Cr6N (P-31m)

Cr6N was derived from Mn6N (P-31m; itself a constructed crystal) by replacing Mn by Cr.

PBEsol: plane-wave DFT (VASP), gave the structure
HSE06: hybrid DFT (VASP), at the PBEsol geometry
SevenNet-l3i5: machine-learned potential, relaxed for itself

Computing times, on virtual CPUs of a shared Intel Xeon server
Method | k-points | One run
PBEsol (VASP) | 9×9×9 | not given
r2SCAN (Quantum ESPRESSO) | 9×9×9 | 5.3 min on 8 CPUs
OFR2 (VASP) | 9×9×9 | not given
HSE06 (VASP) | 8×8×8 | not given
RPA@PBEsol (VASP) | n/a | not given
SevenNet-l3i5 | n/a | under 1 s on 1 CPU
PBEsol+DMFT (w2dynamics) | 12×14×14 | not given
One run is the wall time to compute the 7-atom cell from scratch, at fixed geometry with those k-points, plus any analysis of its bands, orbitals and charges, which differs between methods. HSE06 (VASP) takes its exact exchange from every second k-point along each axis. The RPA's time for a cell covers about twenty starts of its program, on the primitive cell and several k-meshes, which count as one run. DMFT's k-points and times are for primitive cells, which can have fewer atoms, and one run covers its bands and all the iterations of its loop.

A machine-learned potential finds that this structure, once disturbed, distorts and gains at least 60 meV per atom. The properties listed below are for a state with no moment on Cr. HSE06 tends to make a metal's bands too wide and its moments too large, so a GGA is often nearer to measurement. The density of states is a broadened average over interpolated bands, and can be 20% or more from the value at the Fermi level itself.

Method | Formation energy (eV/atom) | Volume per atom (Å³) | Density of states at E_F (states/eV per atom)
PBEsol | −0.060 | 10.52 | 1.14
HSE06 | n/a | n/a | 0.60
SevenNet-l3i5 | −0.039 | 11.10 | n/a

It has no band gap in PBEsol, and the states at the Fermi level are mainly Cr d. It has none in HSE06 either. Dynamical mean-field theory (PBEsol+DMFT in w2dynamics; U = 5.7 eV and J = 0.7 eV on Cr d; a static U of 6 eV on N p) describes the paramagnet at 600 K. Such results depend on U and J, and some true Mott insulators stay metals. The paramagnet is a Fermi liquid. It has a mass enhancement of 1.5 and no large unscreened d moment.

At 0 K, SevenNet-l3i5 finds it unstable, with imaginary vibration at the zone centre (down to 172i cm⁻¹). The RPA's numerical error is about 5 meV per atom in a crystal with a clear gap and 15 in one without (40 in a magnetic metal), or at times three times that, so it doesn't resolve smaller differences. Its formation energies count from magnetic elements whose own energies can be 0.1 to 0.2 eV per atom off. In RPA@PBEsol (VASP), at the PBEsol geometry and so with some strain energy, this crystal's formation energy from the elements is 0.025 eV/atom.

The crystal is trigonal, P-31m (No. 162), with a = 4.486 Å, c = 4.228 Å. Its sites are N 1a (0, 0, 0); Cr 6k (0, 0.3475, 0.254).